Relaxed point defects in Th2CBr3 (C2/m)

Each is one defect in a periodic cell, named by the atoms that it adds and removes. Nearby atoms may have rearranged, and its site needn't be the most stable one. Unless it was free, the lattice is the bulk crystal's, which may come from another functional.

C in place of one Br atom (Br23C9Th16, charge -3, atomic moments summing to 1.1 μB), loosely relaxed in r2SCAN+rVV10:
48
Lattice="8.4163 6.2317 0.1813 5.6245 -4.1545 -9.5965 -2.7918 6.2317 -9.7778" pbc="T T T"
Br 10.813 6.22 -17.119
Th 7.793 6.194 -17.043
C 8.018 4.076 -15.926
C 8.026 8.285 -15.936
Br 5.113 2.083 -15.761
Br 5.087 6.26 -15.639
Th 10.098 4.165 -14.785
Th 10.116 8.298 -14.825
Th 6.738 8.331 -13.939
Th 6.643 4.062 -13.828
Br 3.359 0.049 -13.295
Br 3.375 4.125 -13.299
C 8.876 4.233 -12.836
C 8.835 8.271 -12.846
C 6.76 2.077 -12.702
Th 0.597 4.148 -11.957
Th 8.788 2.071 -11.692
Th 9.066 6.208 -11.659
Br 6.043 6.257 -11.673
Br 5.988 10.37 -11.632
Br 2.971 0.006 -9.774
Br 2.955 4.126 -9.813
Br 2.992 8.327 -9.809
Br -0.15 6.207 -9.617
Br 11.324 2.049 -9.538
Br 8.22 -0.073 -9.354
Br 8.276 8.337 -9.377
Br 8.215 4.2 -9.349
Th 2.189 6.23 -7.566
Br 5.186 -2.083 -7.505
Br 5.187 2.088 -7.531
Br 5.185 6.227 -7.501
Th 2.171 2.121 -7.443
Th 10.589 4.135 -7.305
C 2.394 0.002 -6.365
C 2.384 4.231 -6.331
Br 7.898 4.131 -5.864
Br 7.886 8.284 -5.869
Th 4.478 -0.007 -5.24
Th 4.463 4.149 -5.196
Th 1.094 -0.043 -4.357
Th 1.011 4.248 -4.239
Br 6.128 2.047 -3.548
Br 6.159 6.217 -3.515
C 3.204 0.022 -3.264
C 3.242 4.073 -3.253
Br 0.411 2.045 -2.098
Th 3.428 2.092 -2.088

Br in place of one Th atom (Br25C8Th15, charge +1), loosely relaxed in r2SCAN+rVV10:
48
Lattice="8.4163 6.2317 0.1813 5.6245 -4.1545 -9.5965 -2.7918 6.2317 -9.7778" pbc="T T T"
Th 7.807 6.387 -17.299
Br 10.858 6.332 -17.079
C 8.094 8.373 -16.013
Br 5.104 6.33 -15.674
Br 4.916 2.116 -15.565
C 8.159 5.104 -15.512
Th 1.769 2.17 -15.056
Th 10.134 4.201 -14.936
Th 6.708 4.239 -14.042
Th 6.802 8.364 -14.039
Br 3.22 -0.041 -13.403
Br 3.26 4.257 -13.348
C 8.851 8.244 -12.894
C 8.824 4.13 -12.825
Br 6.065 2.085 -11.89
Br 6.057 6.251 -11.886
Th 0.625 4.186 -11.822
Br 6.029 10.364 -11.838
Th 9.053 2.063 -11.609
Th 9.067 6.193 -11.618
Br 3.053 -0.128 -9.92
Br 2.946 3.866 -9.932
Br 3.008 8.58 -9.895
Br 11.483 2.215 -9.735
Br -0.076 6.209 -9.678
Br 8.128 8.25 -9.474
Br 8.13 0.07 -9.408
Br 8.195 4.137 -9.395
Th 2.122 1.942 -7.711
Br 5.184 -2.034 -7.485
Br 5.197 1.983 -7.508
Th 10.589 4.153 -7.462
Br 5.48 6.183 -7.341
C 2.396 -0.052 -6.419
Br 2.49 6.235 -6.017
C 2.513 3.242 -5.949
Br 7.964 4.102 -5.889
Br 7.893 8.255 -5.872
Th 4.47 -0.03 -5.287
Th 4.497 4.078 -5.326
Th 1.112 -0.075 -4.436
Th 1.086 4.077 -4.434
Br 6.01 2.075 -3.636
Br 5.998 6.199 -3.611
C 3.167 0.086 -3.319
C 3.186 4.152 -3.224
Br 0.408 2.055 -2.292
Th 3.437 2.09 -1.942

Br in place of one Th atom (Br25C8Th15, charge -1), loosely relaxed in r2SCAN+rVV10:
48
Lattice="8.4163 6.2317 0.1813 5.6245 -4.1545 -9.5965 -2.7918 6.2317 -9.7778" pbc="T T T"
Th 7.801 6.392 -17.28
Br 10.848 6.334 -17.197
C 8.067 8.36 -16.017
Br 5.039 6.327 -15.736
Br 4.913 2.116 -15.588
C 8.157 5.211 -15.435
Th 1.766 2.161 -15.068
Th 10.145 4.306 -14.891
Th 6.69 4.339 -13.982
Th 6.784 8.363 -14.024
Br 3.337 -0.044 -13.315
Br 3.358 4.222 -13.273
C 8.851 8.228 -12.904
C 8.828 4.15 -12.803
Br 6.071 2.09 -11.866
Th 0.612 4.162 -11.887
Br 6.019 6.266 -11.728
Br 5.99 10.351 -11.711
Th 9.052 2.072 -11.637
Th 9.059 6.222 -11.635
Br 3.034 -0.128 -9.897
Br 2.907 3.868 -9.894
Br 2.984 8.559 -9.912
Br 11.451 2.206 -9.746
Br -0.041 6.22 -9.706
Br 8.156 8.266 -9.459
Br 8.144 0.052 -9.446
Br 8.222 4.122 -9.396
Th 2.126 1.912 -7.683
Br 5.218 -2.074 -7.649
Br 5.177 1.966 -7.544
Th 10.606 4.134 -7.413
Br 5.435 6.257 -7.374
C 2.416 -0.072 -6.394
C 2.505 3.268 -5.97
Br 2.48 6.313 -5.987
Br 7.87 4.089 -5.933
Br 7.89 8.236 -5.879
Th 4.489 4.101 -5.363
Th 4.522 -0.16 -5.31
Th 1.076 4.078 -4.446
Th 9.54 6.065 -4.244
Br 6.005 2.066 -3.667
Br 6.017 6.209 -3.614
C 3.197 0.05 -3.341
C 3.189 4.163 -3.254
Br 0.437 2.029 -2.265
Th 3.446 2.069 -2.002

Br in place of one Th atom (Br25C8Th15, charge -3), loosely relaxed in r2SCAN+rVV10:
48
Lattice="8.4163 6.2317 0.1813 5.6245 -4.1545 -9.5965 -2.7918 6.2317 -9.7778" pbc="T T T"
Th 8.006 6.401 -17.178
C 8.05 4.256 -15.977
Br 5.061 6.259 -15.65
Br 5.15 2.082 -15.509
Th 10.167 4.186 -14.912
Br 9.903 7.088 -14.864
Th 7.024 8.398 -14.083
Th 6.737 4.311 -14.003
Br 3.246 4.173 -13.266
Br 3.615 -0.437 -12.989
C 8.847 4.265 -12.924
C 8.68 8.494 -12.502
Br 6.066 2.162 -11.759
Th 9.169 6.391 -11.802
Th 9.047 2.187 -11.742
Br 6.084 6.302 -11.734
Br 6.001 10.452 -11.715
Th 0.643 4.174 -11.649
Br 2.917 8.057 -9.889
Br 3.044 0.226 -9.764
Br 11.459 2.207 -9.786
Br 3.017 4.158 -9.67
Br 8.244 4.281 -9.508
Br 8.391 0.046 -9.406
Br -0.223 6.302 -9.448
Br 8.315 8.246 -9.24
Br 5.275 9.843 -8.058
Th 2.186 2.054 -7.457
Th 10.561 4.191 -7.516
Br 5.108 -2.068 -7.371
Br 5.196 2.1 -7.366
Br 5.143 6.168 -7.436
Th 2.129 6.282 -7.435
C 10.393 2.217 -6.528
C 2.462 -0.051 -6.304
C 2.349 4.149 -6.316
Br 7.839 4.278 -5.895
Br 7.968 8.247 -5.8
Th 4.552 -0.047 -5.197
Th 4.419 4.172 -5.193
Th 1.165 -0.083 -4.353
Th 1.075 4.141 -4.304
Br 6.065 2.12 -3.587
Br 6.056 6.229 -3.617
C 3.231 -0.041 -3.23
C 3.158 4.175 -3.183
Br 0.524 1.969 -2.067
Th 3.446 2.055 -2.065

Br in place of one Th atom (Br25C8Th15, charge -5), loosely relaxed in r2SCAN+rVV10:
48
Lattice="8.4163 6.2317 0.1813 5.6245 -4.1545 -9.5965 -2.7918 6.2317 -9.7778" pbc="T T T"
Th 7.79 6.265 -17.207
Br 10.823 6.392 -17.143
C 8.067 8.313 -15.961
C 8.075 4.457 -15.885
Br 5.094 6.339 -15.743
Br 4.945 2.236 -15.511
Th 1.745 2.202 -15.035
Th 10.106 4.263 -14.956
Th 6.748 4.336 -14.078
Th 6.78 8.331 -13.985
Br 3.279 4.375 -13.392
Br 3.327 0.048 -13.329
C 8.827 4.197 -12.946
C 8.85 8.348 -12.863
Th 0.628 4.276 -11.885
Br 6.076 2.181 -11.817
Br 6.034 10.459 -11.8
Th 9.097 2.216 -11.651
Br 6.012 6.272 -11.668
Th 9.033 6.301 -11.728
Br 5.99 -2.036 -11.481
Br 2.966 3.749 -10.041
Br 2.955 8.776 -9.98
Br 2.9 -0.079 -9.864
Br 11.446 2.242 -9.666
Br 0.1 6.285 -9.698
Br 8.189 8.316 -9.479
Br 8.212 0.209 -9.422
Br 8.21 4.269 -9.385
Br 5.178 2.058 -7.711
Br 5.193 -2.011 -7.567
Th 2.165 2.045 -7.47
Th 10.579 4.143 -7.328
Br 5.35 6.235 -7.292
Br 2.211 5.007 -6.831
C 2.313 -0.044 -6.512
Br 7.814 8.458 -6.058
Br 7.873 4.129 -5.869
Th 4.395 0.164 -5.3
Th 4.542 3.901 -5.197
C 2.77 2.314 -5.087
Th 1.113 0.253 -4.424
Th 1.141 3.861 -4.249
Br 6.146 6.332 -3.593
Br 6.232 2.011 -3.515
C 3.159 0.038 -3.296
C 3.227 4.512 -3.324
Th 3.392 2.168 -2.323

Br in place of one C atom (Br25C7Th16, charge +1), loosely relaxed in r2SCAN+rVV10:
48
Lattice="8.4163 6.2317 0.1813 5.6245 -4.1545 -9.5965 -2.7918 6.2317 -9.7778" pbc="T T T"
Th 7.811 6.257 -17.173
Br 10.785 6.247 -16.925
C 7.976 4.213 -15.975
C 8.101 8.293 -15.877
Br 5.209 6.355 -15.686
Br 5.097 2.097 -15.564
Th 10.036 4.05 -14.847
Th 10.1 8.301 -14.655
Th 6.704 4.205 -13.976
Th 6.769 8.316 -13.966
Br 3.404 4.609 -13.449
Br 11.808 5.792 -13.29
C 8.775 4.114 -12.821
Br 2.521 2.077 -11.937
Br 6.038 2.062 -11.837
Th 0.666 4.335 -11.798
Br 6.099 10.379 -11.79
Th 9.019 2.026 -11.66
Br 6.12 6.285 -11.745
Th 9.088 6.051 -11.595
Br 3.062 -0.292 -9.764
Br 3.006 4.445 -9.769
Br 2.965 8.332 -9.815
Br 11.411 2.055 -9.642
Br -0.273 6.277 -9.543
Br 8.203 0.004 -9.386
Br 8.196 4.092 -9.356
Br 8.247 8.323 -9.441
Th 2.178 2.068 -7.629
Br 5.179 2.132 -7.504
Br 5.146 6.228 -7.451
Th 2.101 6.252 -7.535
Th 10.607 4.119 -7.355
Br 5.178 -2.116 -7.295
C 2.401 -0.024 -6.41
C 2.33 4.131 -6.436
Br 7.986 8.198 -5.953
Br 7.971 4.122 -5.845
Th 4.455 0.126 -5.264
Th 4.395 4.158 -5.267
Th 1.125 -0.015 -4.414
Th 1.064 4.101 -4.423
Br 6.063 2.162 -3.578
Br 6.048 6.161 -3.59
C 3.187 0.053 -3.242
C 3.127 4.144 -3.249
Br 0.415 2.027 -2.205
Th 3.404 2.116 -2.046

Br in place of one C atom (Br25C7Th16, charge +3), loosely relaxed in r2SCAN+rVV10:
48
Lattice="8.4163 6.2317 0.1813 5.6245 -4.1545 -9.5965 -2.7918 6.2317 -9.7778" pbc="T T T"
Th 7.808 6.208 -17.205
C 8.016 4.196 -15.967
C 8.224 8.283 -15.914
Br 5.139 2.1 -15.664
Br 5.231 6.366 -15.617
Th 1.983 2.08 -15.35
Th 10.071 4.085 -14.812
Th 6.707 4.163 -13.977
Th 6.905 8.288 -13.995
Br 3.266 -0.116 -13.422
Br 3.298 4.294 -13.44
C 8.766 4.03 -12.807
Br 9.474 8.32 -12.417
Br 6.004 2.041 -11.852
Br 6.081 6.277 -11.75
Br 6.085 10.352 -11.781
Th 9.023 1.95 -11.634
Th 0.565 4.632 -11.562
Th 8.983 5.763 -11.384
Br 3.005 -0.115 -9.826
Br 3.012 4.262 -9.844
Br 2.989 8.332 -9.835
Br 11.398 2.069 -9.648
Br -0.31 6.486 -9.462
Br 8.182 -0.002 -9.36
Br 8.117 3.933 -9.255
Br 8.216 8.332 -9.347
Th 2.159 2.077 -7.607
Th 2.195 6.25 -7.569
Br 5.225 -1.963 -7.492
Br 5.166 2.074 -7.462
Br 5.208 10.289 -7.518
Th 10.611 4.169 -7.377
Br 5.194 6.241 -7.427
C 2.377 -0.028 -6.383
C 2.369 4.151 -6.439
Br 7.935 8.259 -5.885
Br 8.027 4.042 -5.792
Th 4.44 4.141 -5.287
Th 4.432 0.087 -5.218
Th 1.071 0.022 -4.393
Th 1.072 4.135 -4.446
Br 6.054 2.122 -3.575
Br 6.055 6.163 -3.587
C 3.134 4.159 -3.301
C 3.136 0.128 -3.218
Br 0.398 2.102 -2.231
Th 3.412 2.201 -2.045

Br in place of one C atom (Br25C7Th16, charge -1), loosely relaxed in r2SCAN+rVV10:
48
Lattice="8.4163 6.2317 0.1813 5.6245 -4.1545 -9.5965 -2.7918 6.2317 -9.7778" pbc="T T T"
Th 7.826 6.281 -17.187
Br 10.815 6.159 -16.995
C 7.939 4.22 -15.974
C 8.229 8.29 -15.98
Br 5.262 6.47 -15.653
Br 5.094 2.097 -15.564
Th 1.878 2.056 -14.967
Th 9.988 4.06 -14.83
Th 6.655 4.258 -13.974
Th 7.083 8.322 -13.919
Br 3.443 4.637 -13.48
Br 11.846 5.757 -13.29
C 8.73 4.144 -12.833
Br 2.579 2.084 -11.994
Br 6.026 2.085 -11.827
Th 0.625 4.236 -11.827
Br 6.039 10.374 -11.764
Th 8.999 2.07 -11.681
Br 6.067 6.3 -11.707
Th 9.043 6.158 -11.641
Br 2.949 8.314 -9.813
Br 3.021 -0.232 -9.749
Br 11.407 2.061 -9.686
Br 2.967 4.396 -9.742
Br -0.271 6.276 -9.53
Br 8.199 0.005 -9.39
Br 8.189 4.102 -9.354
Br 8.251 8.32 -9.384
Th 2.154 2.053 -7.597
Br 5.155 2.123 -7.483
Th 2.103 6.252 -7.499
Th 10.604 4.095 -7.363
Br 5.149 6.215 -7.447
Br 5.198 -2.022 -7.346
C 2.361 -0.038 -6.402
C 2.315 4.132 -6.408
Br 7.981 8.177 -5.925
Br 7.981 4.041 -5.801
Th 4.403 0.112 -5.233
Th 4.384 4.155 -5.245
Th 1.083 -0.064 -4.398
Th 1.054 4.106 -4.403
Br 6.002 2.145 -3.566
Br 6.045 6.16 -3.599
C 3.143 0.023 -3.241
C 3.107 4.153 -3.228
Br 0.401 2.011 -2.183
Th 3.385 2.082 -2.055

Br in place of one C atom (Br25C7Th16, charge -3, atomic moments summing to 2.2 μB), loosely relaxed in r2SCAN+rVV10:
48
Lattice="8.4163 6.2317 0.1813 5.6245 -4.1545 -9.5965 -2.7918 6.2317 -9.7778" pbc="T T T"
Th 7.808 6.233 -17.122
C 7.896 4.167 -15.96
C 8.027 8.274 -15.926
Br 5.148 6.377 -15.739
Br 5.006 2.094 -15.517
Th 10.008 4.082 -14.883
Th 10.09 7.984 -14.746
Th 6.654 4.288 -13.932
Th 6.742 8.378 -13.93
Br 3.544 4.894 -13.186
Br 11.932 5.647 -13.225
C 8.759 4.114 -12.87
Br 2.649 2.108 -12.11
Th 0.644 4.229 -11.969
Th 9.063 6.193 -11.778
Br 6.055 2.082 -11.742
Th 9.022 2.071 -11.711
Br 6.032 10.435 -11.668
Br 6.125 6.389 -11.546
Br 2.912 8.274 -9.812
Br 3.026 -0.22 -9.725
Br 2.926 4.343 -9.699
Br 11.382 2.049 -9.643
Br -0.231 6.242 -9.555
Br 8.355 8.344 -9.472
Br 8.234 0.024 -9.417
Br 8.286 4.086 -9.39
Br 5.219 2.129 -7.585
Br 5.206 10.295 -7.611
Th 2.206 2.052 -7.535
Th 2.052 6.223 -7.477
Br 5.109 6.226 -7.545
Br 5.198 -2.126 -7.306
Th 10.63 4.117 -7.283
C 2.426 -0.022 -6.364
C 2.308 4.137 -6.374
Br 7.924 8.16 -6.045
Br 7.906 4.181 -5.913
Th 4.407 4.163 -5.268
Th 4.504 0.117 -5.24
Th 1.104 -0.001 -4.386
Th 1.037 4.045 -4.379
Br 6.09 6.176 -3.576
Br 6.125 2.234 -3.549
C 3.197 0.049 -3.278
C 3.131 4.168 -3.258
Th 3.388 2.097 -2.119
Br 0.417 1.999 -2.021

Br in place of one C atom (Br25C7Th16, charge +2, atomic moments summing to 0.6 μB), loosely relaxed in r2SCAN+rVV10:
48
Lattice="8.4163 6.2317 0.1813 5.6245 -4.1545 -9.5965 -2.7918 6.2317 -9.7778" pbc="T T T"
Th 7.804 6.251 -17.229
C 7.977 4.206 -15.97
C 8.25 8.296 -16.049
Br 5.129 2.098 -15.658
Br 5.313 6.488 -15.557
Th 1.954 2.074 -15.249
Th 10.023 4.08 -14.822
Th 6.663 4.188 -13.992
Th 7.266 8.309 -13.904
Br 3.368 4.431 -13.463
Br 11.746 5.968 -13.26
C 8.721 4.034 -12.822
Br 1.504 2.088 -12.388
Br 5.957 2.045 -11.87
Br 6.097 6.286 -11.765
Br 6.074 10.354 -11.794
Th 8.976 1.965 -11.643
Th 0.542 4.589 -11.61
Th 8.979 5.801 -11.417
Br 3.003 -0.123 -9.821
Br 2.981 4.284 -9.831
Br 2.954 8.315 -9.841
Br 11.37 2.079 -9.709
Br -0.327 6.449 -9.472
Br 8.142 0.007 -9.354
Br 8.18 8.31 -9.357
Br 8.089 3.958 -9.271
Th 2.137 2.06 -7.617
Th 2.166 6.257 -7.568
Br 5.218 -1.96 -7.455
Br 5.143 2.085 -7.464
Br 5.198 10.287 -7.493
Th 10.605 4.133 -7.405
Br 5.172 6.232 -7.435
C 2.36 -0.033 -6.385
C 2.337 4.146 -6.44
Br 7.926 8.224 -5.919
Br 8.08 3.965 -5.734
Th 4.404 4.146 -5.286
Th 4.408 0.091 -5.221
Th 1.034 4.112 -4.454
Th 1.049 0.004 -4.411
Br 5.976 2.142 -3.569
Br 6.024 6.156 -3.608
C 3.089 4.159 -3.302
C 3.106 0.129 -3.23
Br 0.368 2.075 -2.227
Th 3.373 2.19 -2.041
